Relaxed surfaces of Sr7GeN6 (Pbcn)

Miller indices refer to the conventional cell with roughly a = 11.5 Å, b = 6.6 Å, c = 13.8 Å. A slab's termination, or an adsorbate's site, needn't be the most stable one. Unless it was free, the lattice is the bulk crystal's, which may come from another functional.

A (112) slab (12 Ge, 72 N and 84 Sr atoms), relaxed in r2SCAN with the first 64 atoms held:
168
Lattice="13.2903 0 0 6.4866 17.9352 0 0 0 29.1572" pbc="T T F"
Sr 3.316 0.633 12.078
Sr 10.091 11.861 12.102
Sr 16.736 11.861 12.102
N 8.75 3.578 12.161
N 7.784 10.723 12.593
Sr 6.443 2.44 12.652
Sr 13.088 2.44 12.652
Sr 13.217 13.669 12.677
Sr 3.417 4.464 12.897
N 11.529 0.231 13.027
Sr 5.855 8.811 13.035
Sr 15.423 17.755 13.13
Sr 13.673 6.108 13.182
N 14.429 11.595 13.313
N 5.282 6.255 13.41
N 12.271 17.84 13.422
Sr 7.798 5.83 13.52
N 15.171 15.275 13.453
Sr 10.271 15.526 13.553
N 3.679 9.805 13.706
Sr 10.999 8.2 13.842
N 14.151 8.503 13.87
Sr 17.686 15.247 13.891
Sr 7.277 17.078 13.883
Sr 6.472 12.485 14.043
N 7.913 14.536 14.241
Sr 9.962 3.346 14.318
N 11.315 5.621 14.285
N 8.407 8.177 14.264
Ge 8.502 10.081 14.259
Ge 15.147 10.081 14.259
N 10.324 10.677 14.426
N 9.453 17.927 14.731
Sr 3.329 7.321 14.839
Ge 4.788 0.587 14.898
Ge 11.433 0.587 14.898
N 4.884 2.491 14.893
N 1.976 5.047 14.872
N 11.864 14.067 14.916
Sr 13.305 16.118 15.114
N 12.429 2.165 15.287
Sr 2.291 2.468 15.316
Sr 12.5 11.525 15.274
Sr 15.381 13.356 15.266
N 9.611 0.863 15.451
Sr 5.492 4.838 15.637
Sr 9.506 13.078 15.604
N 8.008 4.413 15.748
N 7.506 10.763 15.735
N 17.896 13.328 15.704
N 18.638 17.008 15.844
Sr 12.908 4.559 15.975
Sr 4.354 10.848 16.027
Sr 7.435 1.857 16.123
N 15.052 10.437 16.13
Sr 9.874 6.204 16.26
Sr 6.848 8.228 16.505
Sr 13.493 8.228 16.505
Sr 6.56 14.934 16.481
N 11.993 17.88 16.564
N 4.541 7.09 16.996
Sr 9.974 10.035 17.079
Sr 9.686 16.742 17.055
Sr 16.331 16.742 17.055
Sr 6.262 14.966 7.661
Sr 12.826 15.395 7.883
N 10.885 14.18 8.306
Sr 16.767 17.525 8.349
Sr 9.14 12.326 8.46
Sr 12.051 3.421 8.684
Sr 7.364 7.836 8.738
N 1.403 3.583 8.77
Sr 3.72 9.816 8.812
N 17.719 15.273 9.029
Sr 7.196 1.722 9.051
N 9.17 3.443 9.234
Sr 11.137 9.497 9.209
N 8.694 9.857 9.166
N 6.847 13.339 9.238
N 12.024 0.959 9.282
Sr 1.185 1.143 9.422
Sr 3.959 2.864 9.446
Sr 14.311 11.875 9.367
Sr 13.858 6.902 9.583
N 17.082 12.17 9.631
Sr 9.757 16.107 9.624
N 4.671 0.32 9.745
N 14.792 9.299 9.869
Ge 4.972 13.618 9.9
Ge 11.668 13.586 9.942
N 13.458 14.309 9.959
N 11.791 11.714 10.141
N 5.393 8.645 10.251
Sr 6.65 10.929 10.318
N 15.112 17.752 10.289
N 6.19 3.614 10.37
Ge 14.608 4.145 10.538
Ge 8.042 4.279 10.49
N 8.035 6.179 10.682
Sr 15.709 15.148 10.718
Sr 10.139 1.858 10.858
Sr 5.483 6.05 10.855
Sr 18.756 16.949 10.917
N 12.772 4.369 10.987
N 2.186 5.796 11.068
Sr 12.802 16.888 11.108
N 11.316 8.106 11.283
N 7.948 16.918 11.281
Sr 8.816 8.497 11.425
N 10.669 14.349 11.358
N 2.123 2.676 11.512
Sr 10.681 5.557 11.475
Sr 2.953 8.154 11.607
Sr 7.635 14.421 11.591
Sr 13.185 9.806 11.818
N 18.343 14.003 11.756
Sr 13.395 0.862 17.339
N 14.724 14.6 17.401
Sr 10.337 2.514 17.55
N 11.167 7.992 17.645
Sr 12.142 14.182 17.567
Sr 4.474 2.171 17.732
Sr 2.609 5.111 17.682
N 9.108 14.254 17.8
N 1.974 2.562 17.874
N 11.829 11.685 17.877
Sr 6.975 11.715 18.049
N 11.105 4.872 18.089
N 13.809 6.299 18.17
Sr 14.311 11.654 18.241
Sr 7.807 4.617 18.302
Sr 16.441 8.81 18.3
Sr 17.358 13.456 18.439
N 5.255 4.489 18.475
Ge 11.973 6.523 18.619
Ge 5.249 6.389 18.667
N 7.1 7.054 18.787
Sr 13.127 17.674 18.839
N 7.897 2.023 18.906
N 4.665 10.851 18.868
N 7.985 16.889 19.016
N 6.319 14.294 19.199
Ge 8.109 15.018 19.215
N 11.789 1.369 19.288
Ge 14.805 14.985 19.257
N 8.62 10.348 19.413
Sr 10.02 12.497 19.534
N 15.985 16.433 19.526
Sr 12.722 3.766 19.574
Sr 9.332 7.804 19.711
Sr 12.106 9.525 19.735
Sr 18.756 16.728 19.79
Sr 2.153 1.171 19.948
N 4.12 7.225 19.923
N 14.557 9.708 19.875
N 12.93 15.264 19.919
N 4.596 0.811 19.992
Sr 6.095 8.946 20.106
N 15.348 13.331 20.128
Sr 9.57 0.852 20.346
Sr 5.926 2.832 20.42
N 11.887 7.085 20.387
Sr 14.53 7.246 20.473
Sr 10.637 16.277 20.698
Sr 16.3 11.078 20.808
N 8.892 14.423 20.851
Sr 6.951 13.208 21.274
Sr 13.515 13.637 21.496

A (311) slab (16 Ge, 96 N and 112 Sr atoms), relaxed in r2SCAN with the first 90 atoms held:
224
Lattice="15.3113 0 0 6.8657 21.2165 0 0 0 27.7112" pbc="T T F"
Sr 9.636 1.325 11.612
Sr 16.852 7.188 11.635
N 10.426 8.163 11.65
Sr 12.629 17.796 11.635
Sr 12.974 6.465 11.693
Sr 16.764 12.119 11.732
N 13.018 15.207 11.695
N 5.322 15.279 11.742
N 7.779 6.544 11.834
Sr 5.243 6.598 11.779
N 0.297 0.588 11.948
Sr 5.019 3.193 11.864
N 14.2 4.131 11.938
N 2.951 5.006 11.959
N 10.566 5.077 12.006
N 10.343 19.252 11.962
Sr 1.166 3.074 12.067
Sr 8.514 13.168 12.414
N 6.73 11.236 12.522
N 14.426 11.165 12.475
N 10.792 12.111 12.543
N 9.384 15.654 12.532
N 6.204 18.207 12.519
N 17.213 9.698 12.647
Sr 4.662 13.049 12.617
N 4.359 0.963 12.739
Sr 8.228 4.123 12.749
Sr 4.437 9.644 12.701
N 11.974 1.035 12.786
N 14.566 8.08 12.831
Sr 8.14 9.054 12.846
Sr 12.018 9.777 12.788
Sr 19.229 19.662 12.846
Sr 15.356 14.917 12.869
Ge 15.416 9.725 13.282
Ge 11.193 20.334 13.282
Sr 12.063 3.707 13.439
Sr 18.565 16.103 13.359
Sr 15.526 19.77 13.444
N 17.572 13.659 13.548
Sr 11.521 14.456 13.53
N 16.164 17.202 13.537
N 12.99 19.742 13.515
Sr 7.795 19.903 13.531
Sr 7.107 15.966 13.55
Sr 14.382 1.314 14.181
N 9.186 1.475 14.196
N 6.013 4.015 14.174
Sr 15.07 5.25 14.161
Sr 10.656 6.761 14.181
N 4.605 7.558 14.164
Sr 6.651 1.446 14.267
Sr 10.114 17.51 14.273
Ge 10.984 0.883 14.429
Sr 3.612 5.113 14.352
Ge 6.761 11.491 14.429
Sr 6.821 6.3 14.842
Sr 2.948 1.554 14.865
Sr 10.159 11.439 14.924
Sr 14.037 12.162 14.865
N 7.611 13.137 14.88
N 10.203 20.182 14.925
Sr 17.74 11.572 15.01
Sr 13.949 17.093 14.963
N 17.818 20.253 14.972
Sr 17.515 8.167 15.094
N 4.964 11.519 15.065
N 15.973 3.01 15.193
N 12.793 5.562 15.179
N 11.385 9.105 15.168
N 15.447 9.98 15.189
N 7.751 10.052 15.236
Sr 13.663 8.048 15.298
Sr 21.011 18.143 15.644
N 11.834 1.964 15.749
N 11.611 16.139 15.706
N 19.226 16.211 15.752
N 7.977 17.086 15.773
Sr 17.158 18.024 15.847
N 21.88 20.629 15.763
Sr 16.934 14.619 15.932
N 14.398 14.672 15.877
N 16.855 5.937 15.97
N 9.159 6.009 16.016
Sr 5.413 9.098 15.979
Sr 9.203 14.751 16.018
Sr 9.548 3.42 16.077
N 11.751 13.054 16.061
Sr 5.325 14.028 16.077
Sr 12.541 19.891 16.099
Sr 19.404 12.916 7.709
Sr 16.212 16.031 7.714
Sr 12.206 16.31 7.716
Sr 8.024 18.017 7.812
Sr 11.457 12.348 7.928
Sr 15.56 7.793 7.965
N 18.454 15.102 7.972
N 6.436 12.764 8.203
Sr 15.627 1.262 8.281
Sr 19.284 17.378 8.29
N 16.869 18.271 8.266
Ge 12.354 1.617 8.416
Sr 4.33 2.415 8.441
Sr 4.107 6.896 8.426
Ge 8.074 12.1 8.432
N 13.424 3.049 8.542
Sr 15.227 12.544 8.503
Sr 14.617 19.212 8.575
N 5.744 0.241 8.744
N 15.949 10.147 8.713
Sr 10.793 19.634 8.698
Sr 8.063 1.402 8.77
N 8.193 10.323 8.774
N 12.946 14.137 8.791
N 10.165 17.129 8.781
N 8.415 20.302 8.797
N 13.286 0.114 8.874
N 10.598 1.733 8.917
Sr 11.391 8.118 8.978
N 9.358 13.122 9.232
N 17.235 6.219 9.255
N 9.477 6.276 9.3
Sr 7.599 8.106 9.315
Sr 17.829 20.269 9.307
Sr 11.16 4.319 9.432
Sr 14.895 4.789 9.406
N 13.632 7.076 9.351
N 13.897 17.041 9.372
N 4.76 4.763 9.496
N 12.17 10.702 9.492
N 6.403 17.318 9.546
Sr 7.328 4.789 9.637
Sr 6.8 14.814 9.581
N 2.178 2.977 9.656
Sr 18.078 9.927 9.823
Ge 2.874 4.721 10.044
Ge 13.947 15.258 10.027
N 5 8.48 10.123
Sr 5.922 10.964 10.073
N 15.688 14.554 10.22
Sr 10.605 14.996 10.247
Sr 21.621 19.884 10.216
Sr 14.216 9.509 10.311
N 18.967 12.165 10.317
Sr 18.283 14.693 10.309
Sr 9.982 10.806 10.501
Sr 16.393 17.691 10.826
N 15.595 20.304 10.81
Sr 2.521 0.328 10.913
N 7.436 2.649 10.856
Sr 8.797 17.64 10.973
N 18.911 17.73 10.953
Sr 6.342 0.114 11.131
Sr 13.542 1.802 11.069
Sr 12.883 12.552 11.134
Ge 9.593 6.518 11.191
Ge 20.678 17.121 11.192
Ge 1.499 4.095 16.519
Ge 12.584 14.698 16.52
Sr 9.294 8.665 16.577
Sr 8.635 19.414 16.642
Sr 15.835 21.103 16.58
Sr 13.38 3.576 16.738
N 3.266 3.486 16.758
Sr 19.656 20.889 16.798
N 6.582 0.913 16.901
Sr 5.783 3.525 16.885
N 14.741 18.567 16.855
Sr 12.195 10.411 17.21
Sr 3.894 6.523 17.403
N 3.21 9.051 17.394
Sr 7.961 11.707 17.4
Sr 0.556 1.332 17.496
Sr 11.572 6.221 17.464
N 6.488 6.663 17.491
Sr 16.255 10.252 17.638
N 17.177 12.736 17.589
Ge 8.23 5.959 17.685
Ge 19.303 16.495 17.667
Sr 4.099 11.289 17.888
Sr 15.377 6.402 18.131
Sr 14.849 16.428 18.074
N 19.999 18.239 18.055
N 15.774 3.899 18.165
N 10.007 10.515 18.219
N 17.416 16.454 18.215
N 8.28 4.176 18.339
Sr 7.282 16.427 18.305
Sr 11.017 16.898 18.279
Sr 4.348 0.947 18.404
Sr 14.578 13.111 18.396
N 8.545 14.14 18.36
N 12.7 14.94 18.411
N 12.819 8.095 18.479
N 4.942 14.998 18.456
Sr 10.786 13.099 18.733
N 11.579 19.483 18.794
N 8.891 21.102 18.837
N 13.761 0.914 18.915
N 12.012 4.087 18.93
N 9.231 7.079 18.92
N 13.984 10.894 18.937
Sr 14.114 19.815 18.942
Sr 11.384 1.582 19.013
N 6.228 11.07 18.998
N 16.433 20.976 18.967
Sr 7.56 2.005 19.136
Sr 6.95 8.673 19.208
N 8.753 18.168 19.169
Ge 14.103 9.116 19.279
Sr 18.07 14.321 19.285
Sr 17.847 18.801 19.27
Ge 9.823 19.599 19.295
N 5.308 2.945 19.446
Sr 2.893 3.838 19.421
Sr 6.55 19.955 19.43
N 15.741 8.453 19.508
N 3.723 6.115 19.739
Sr 6.617 13.423 19.747
Sr 10.72 8.868 19.783
Sr 14.153 3.2 19.899
Sr 9.971 4.907 19.995
Sr 5.965 5.186 19.997
Sr 2.773 8.3 20.002

A (213) slab (16 Ge, 96 N and 112 Sr atoms), relaxed in r2SCAN with the first 82 atoms held:
224
Lattice="17.4913 0 0 -2.7053 18.9906 0 0 0 27.8653" pbc="T T F"
N 8.123 11.713 11.625
Ge 7.035 6.761 11.792
Sr 15.831 6.791 11.761
N 0.88 7.401 11.937
N 5.231 7.418 11.919
N 8.202 16.854 11.982
N 12.553 16.871 11.964
N 5.731 1.679 12.098
N 14.488 4.441 12.12
Sr 3.212 8.848 12.141
N 4.379 11.224 12.145
Sr 2.191 18.298 12.127
N 11.508 13.901 12.158
N 8.207 8.062 12.548
N 16.689 1.293 12.608
Sr 0.032 3.664 12.579
N 15.336 10.739 12.561
Sr -0.988 13.114 12.565
N 5.227 17.521 12.586
N 7.161 5.092 12.742
N 11.513 5.109 12.724
N 14.483 14.544 12.787
N 1.343 14.561 12.769
Sr 3.884 15.172 12.946
Ge 12.679 15.202 12.914
Sr 10.336 0.343 13.143
N 12.944 0.804 13.128
N 2.594 3.488 13.133
N 11.591 10.25 13.081
Sr 0.106 9.759 13.228
Sr 6.385 12.533 13.246
Sr 4.621 5.305 13.34
Ge 13.317 5.275 13.372
Sr 11.242 7.651 13.352
Sr 10.222 17.163 13.396
Sr 7.716 2.778 13.458
Sr 8.984 10.262 13.543
Sr 1.459 0.688 13.627
N 13.804 7.109 13.561
Sr 13.351 12.163 13.576
Sr 14.682 2.472 13.847
Sr 0.104 16.519 14.018
Sr 13.327 18.303 14.238
Sr 1.435 6.827 14.29
Sr 5.802 8.728 14.323
N 0.982 11.882 14.304
Sr 7.07 16.212 14.407
Sr 4.564 1.828 14.469
Sr 3.544 11.34 14.513
Ge 1.469 13.716 14.493
Sr 10.165 13.686 14.525
Sr 8.401 6.458 14.62
Sr 14.68 9.232 14.638
N 12.192 15.502 14.732
N 1.842 18.187 14.738
Sr 4.45 18.648 14.722
N 3.195 8.741 14.784
Sr 10.902 3.819 14.92
Ge 2.107 3.789 14.952
N 0.303 4.446 15.078
N 13.443 4.429 15.096
N 3.273 13.882 15.142
N 7.625 13.899 15.124
N 9.559 1.469 15.279
Sr 15.774 5.877 15.3
N -0.55 8.252 15.304
N 6.579 10.929 15.317
Sr 14.754 15.326 15.286
N -1.903 17.698 15.257
Sr 12.595 0.692 15.738
N 3.278 5.09 15.707
N 10.407 7.767 15.72
Sr 11.574 10.142 15.724
N 0.298 14.549 15.746
N 9.055 17.312 15.767
N 2.233 2.12 15.901
N 6.584 2.137 15.883
N 9.555 11.573 15.947
N 13.906 11.589 15.929
Sr -1.045 12.2 16.105
Ge 7.751 12.23 16.073
N 6.663 7.278 16.24
Sr 12.594 3.936 7.6
Sr 13.023 17.297 7.918
Sr 11.46 12.998 7.954
Sr 8.368 16.088 8.045
Sr 8.279 4.9 8.057
Sr -1.842 14.98 8.113
Sr 2.511 3.351 8.199
Sr 5.295 0.84 8.311
Sr 14.339 7.785 8.254
Sr -0.337 5.935 8.395
N 14.424 5.382 8.496
Sr 1.008 12.445 8.544
Ge 13.76 0.502 8.592
N 13.154 14.895 8.595
N 10.461 17.75 8.559
N 7.424 2.499 8.679
Sr 3.287 9.794 8.699
Sr 8.061 11.654 8.735
N 10.163 10.434 8.766
N 15.543 0.678 8.905
N 2.85 1.034 8.907
Sr 9.844 2.142 8.889
N 5.656 10.533 8.932
N 9.37 14.069 8.887
N 10.609 4.548 8.969
Ge 11.836 9.878 9.036
N 12.667 1.842 9.084
N 2.214 7.542 9.222
N -1.137 17.026 9.156
Sr 4.055 16.044 9.302
Sr 4.895 6.69 9.429
N 13.03 11.156 9.509
N 2.702 13.743 9.546
N -1.031 8.081 9.567
N 12.183 8.185 9.621
N 6.431 17.361 9.555
N 2.065 17.643 9.618
N 0.398 3.888 9.717
N 4.041 4.357 9.729
Ge 0.186 18.281 9.692
Sr 0.404 1.098 9.836
Sr 15.324 3.405 9.796
N -0.894 13.304 9.768
N 7.52 6.286 9.984
Sr 9.348 8.154 9.967
Sr 4.973 12.711 10.035
Sr -1.393 10.632 10.083
Ge 0.794 8.331 10.201
Sr 11.243 15.606 10.15
Sr 8.591 18.535 10.231
Sr 12.491 5.834 10.255
N 1.171 10.21 10.4
Sr 13.946 13.328 10.402
Sr 0.847 15.326 10.351
Sr 6.273 3.723 10.489
Sr 7.702 0.503 10.738
Sr 2.115 5.474 10.78
Sr 6.349 9.83 11.126
Sr 3.456 2.242 11.181
Sr 10.64 11.782 11.183
Sr 8.327 14.258 11.19
Sr 9.439 4.66 11.298
N 5.838 14.813 11.301
Ge 6.383 16.63 11.337
Sr 14.839 0.188 11.388
N 9.692 1.982 11.433
Sr 15.095 16.797 11.375
Sr 12.152 2.746 11.532
Sr 13.362 9.429 11.615
Sr 2.131 12.262 11.612
N -0.288 18.552 11.577
N 15.074 0.439 16.289
Sr 12.655 6.729 16.253
Sr 1.424 9.562 16.25
Sr 2.634 16.244 16.334
N 5.094 17.009 16.432
Sr -0.309 2.193 16.49
Ge 8.403 2.361 16.528
Sr -0.053 18.802 16.477
N 8.948 4.178 16.564
Sr 5.347 14.33 16.568
Sr 6.459 4.733 16.675
Sr 4.146 7.209 16.682
Sr 8.437 9.16 16.739
Sr 11.33 16.749 16.685
Sr 12.671 13.517 17.085
Sr 7.084 18.487 17.127
Sr 8.513 15.268 17.377
Sr 13.939 3.665 17.515
Sr 0.84 5.662 17.463
N 13.615 8.781 17.465
Sr 6.195 0.456 17.635
Sr 2.295 13.156 17.61
Sr 3.543 3.384 17.715
Ge 13.992 10.66 17.665
Sr 9.813 6.279 17.83
Sr 16.179 8.358 17.782
Sr 5.438 10.837 17.898
N 7.266 12.704 17.881
Sr 14.382 17.892 18.03
N 15.68 5.686 18.097
N 10.745 14.634 18.136
N 14.388 15.103 18.148
Sr -0.538 15.586 18.07
Ge 14.6 0.71 18.173
N 12.721 1.348 18.248
N 2.603 10.806 18.244
N 8.355 1.629 18.31
N 12.084 5.247 18.319
N 15.817 10.91 18.298
N 1.756 7.835 18.356
Sr 9.891 12.3 18.437
Sr 10.731 2.947 18.564
N 12.572 11.449 18.643
N 15.923 1.964 18.709
Ge 2.95 9.113 18.829
N 2.119 17.149 18.781
N 9.13 8.458 18.933
N 4.178 14.442 18.896
N 5.416 4.921 18.979
Sr 4.942 16.849 18.976
N 11.936 17.957 18.959
N -0.757 18.312 18.961
Sr 6.725 7.337 19.131
N 4.623 8.557 19.099
Sr 11.499 9.197 19.167
N 7.362 16.491 19.186
N 4.325 1.241 19.307
N 1.632 4.096 19.271
Sr 13.778 6.545 19.321
Ge 1.026 18.489 19.273
N 0.362 13.609 19.369
Sr 15.123 13.055 19.47
Sr 0.447 11.206 19.611
Sr 9.491 18.15 19.554
Sr 12.275 15.639 19.666
Sr 6.418 2.903 19.82
Sr 16.628 4.01 19.752
Sr 6.507 14.091 19.809
Sr 1.763 1.694 19.948
Sr 3.326 5.992 19.912
Sr 2.192 15.055 20.266

A (211) slab (12 Ge, 72 N and 84 Sr atoms), relaxed in r2SCAN with the first 56 atoms held:
168
Lattice="15.3113 0 0 -5.6304 16.5603 0 0 0 27.2533" pbc="T T F"
Sr 7.083 3.803 11.839
Sr -3.248 11.78 11.871
Sr -0.929 9.288 12.132
N -0.746 16.187 12.129
Sr 6.651 9.402 12.243
N 9.186 9.443 12.179
Sr 13.771 0.58 12.334
Sr 10.068 1.187 12.307
N 7.532 1.25 12.263
Ge 10.984 8.817 12.292
Sr 2.337 1.3 12.417
N 4.745 2.722 12.381
N 12.36 2.784 12.441
N 3.337 6.84 12.405
N 10.953 6.901 12.464
N 1.111 3.638 12.632
Sr -1.166 4.699 12.712
N 6.013 11.939 12.653
Ge 5.735 1.153 12.892
Sr 10.292 4.543 12.888
Sr 2.948 9.391 12.85
Sr -0.241 13.153 12.881
Sr 3.612 12.981 13.042
Sr -4.656 14.63 13.195
N -0.297 7.114 13.313
N 4.605 15.415 13.334
Sr 5.676 6.325 13.499
N 0.662 10.754 13.456
N 11.834 9.62 13.797
Sr 6.821 14.049 13.754
N 7.891 4.959 13.92
N -2.519 13.26 13.94
Sr 1.84 5.745 14.058
Sr 8.885 7.394 14.212
Ge 12.391 2.661 14.361
Sr 12.737 7.222 14.372
Sr 9.548 10.984 14.403
Sr 2.204 15.832 14.365
Sr -1.649 15.675 14.541
N 1.704 0.177 14.621
N 6.483 8.436 14.601
N 5.766 1.031 14.812
Sr 0.478 2.514 14.836
N 1.544 13.474 14.789
N 9.159 13.535 14.848
N 13.381 1.092 14.872
Sr 8.059 2.627 14.947
Sr 4.356 3.235 14.92
N 10.594 2.564 14.99
Sr 5.845 10.973 15.011
Ge 1.512 11.558 14.962
N 13.242 4.187 15.125
N 3.31 10.932 15.075
Sr -1.886 11.087 15.121
Sr 11.043 0.011 15.415
Sr 0.433 8.595 15.382
Sr 3.98 15.879 7.668
Sr -0.706 7.188 7.769
Sr -0.136 13.832 7.944
Sr 2.46 4.563 7.972
Sr 7.162 13.166 8.038
Sr 9.974 5.611 8.062
N 12.574 5.628 8.218
Sr -4.204 13.475 8.199
N -2.36 15.035 8.306
Sr 1.631 0.324 8.373
Ge -1.417 4.391 8.387
N 2.186 11.766 8.354
N 9.21 14.996 8.377
N 4.788 13.734 8.492
N 1.921 15.004 8.471
N 13.728 2.638 8.629
Sr 2.471 9.256 8.55
N 8.728 7.58 8.726
Sr 6.591 8.832 8.713
Sr 13.116 0.255 8.78
N 0.184 5.193 8.812
Sr 6 5.621 8.797
Ge 2.913 13.404 8.879
Sr -1.716 10.403 9.102
N 2.598 2.61 9.311
N 6.272 3.408 9.344
N 3.488 6.413 9.332
N 7.367 11.07 9.291
Sr 8.408 2.335 9.378
N 10.576 0.665 9.635
N 0.088 8.757 9.552
Sr 9.648 9.735 9.552
Sr 4.781 1.606 9.714
Sr 11.643 2.995 10.032
Sr 4.913 11.559 10.166
Sr 0.411 2.754 10.269
N 9.55 4.355 10.312
Ge 9.469 14.997 10.283
Sr 12.301 6.901 10.402
N 4.027 9.269 10.535
Sr 1.189 11.457 10.546
N -1.146 12.309 10.508
N 11.992 9.337 10.715
Sr -2.271 14.699 10.674
Sr 1.156 6.748 10.755
Ge 4.264 7.402 10.788
N 2.88 13.324 10.822
N 10.573 13.487 10.757
Sr 5.237 14.912 10.793
N 0.61 0.058 10.86
N 6.112 7.033 10.94
Sr 1.661 15.593 10.869
Sr 8.613 6.721 10.988
N 7.759 14.89 11.095
Sr 3.423 4.309 11.211
Sr 8.212 12.306 11.282
Sr 4.284 8.068 15.971
Sr 9.073 16.066 16.042
N 4.737 5.485 16.158
N 6.384 13.342 16.313
Sr 3.883 13.654 16.266
N 2.205 3.757 16.393
Sr 10.835 4.782 16.385
N 9.616 7.051 16.431
Sr 7.259 5.462 16.46
N 1.923 6.888 16.497
N 0.504 11.037 16.538
Ge 8.232 12.973 16.465
Sr -3.971 13.627 16.498
Sr -0.544 5.676 16.58
N -1.67 8.066 16.745
Sr 11.307 8.917 16.707
N 8.469 11.106 16.718
Sr 0.195 13.474 16.851
N 2.947 16.02 16.941
Sr 2.404 1.061 16.984
Ge 3.027 5.378 16.97
Sr 7.583 8.816 17.087
Sr 6.483 0.819 17.221
Sr 13.345 2.208 17.539
N 7.551 3.149 17.618
Sr 2.849 10.64 17.701
N -2.904 11.618 17.701
N 11.854 0.406 17.909
N 0.217 1.204 17.942
Sr 9.718 1.479 17.876
N 9.008 13.962 17.921
N 5.129 9.305 17.962
Sr -1.099 9.972 18.151
Ge 9.583 6.971 18.374
N -2.999 15.182 18.441
Sr 5.011 3.559 18.474
Sr 5.905 11.543 18.54
N 3.768 12.795 18.528
Sr 6.496 14.754 18.456
N 4.398 1.176 18.624
Sr 10.025 11.119 18.703
N 10.575 5.371 18.782
N 7.708 6.641 18.761
Sr 1.184 3.491 18.881
N -0.455 5.34 18.947
N 3.286 5.379 18.876
N 10.31 8.608 18.899
Ge -1.398 15.984 18.866
N -0.077 14.747 19.035
Sr 1.389 6.9 19.055
Sr 5.334 7.209 19.215
Sr 2.522 14.763 19.191
Sr 12.632 6.543 19.309
Sr -5.275 15.812 19.281
Sr -2.109 13.187 19.484
Sr 8.516 4.496 19.585
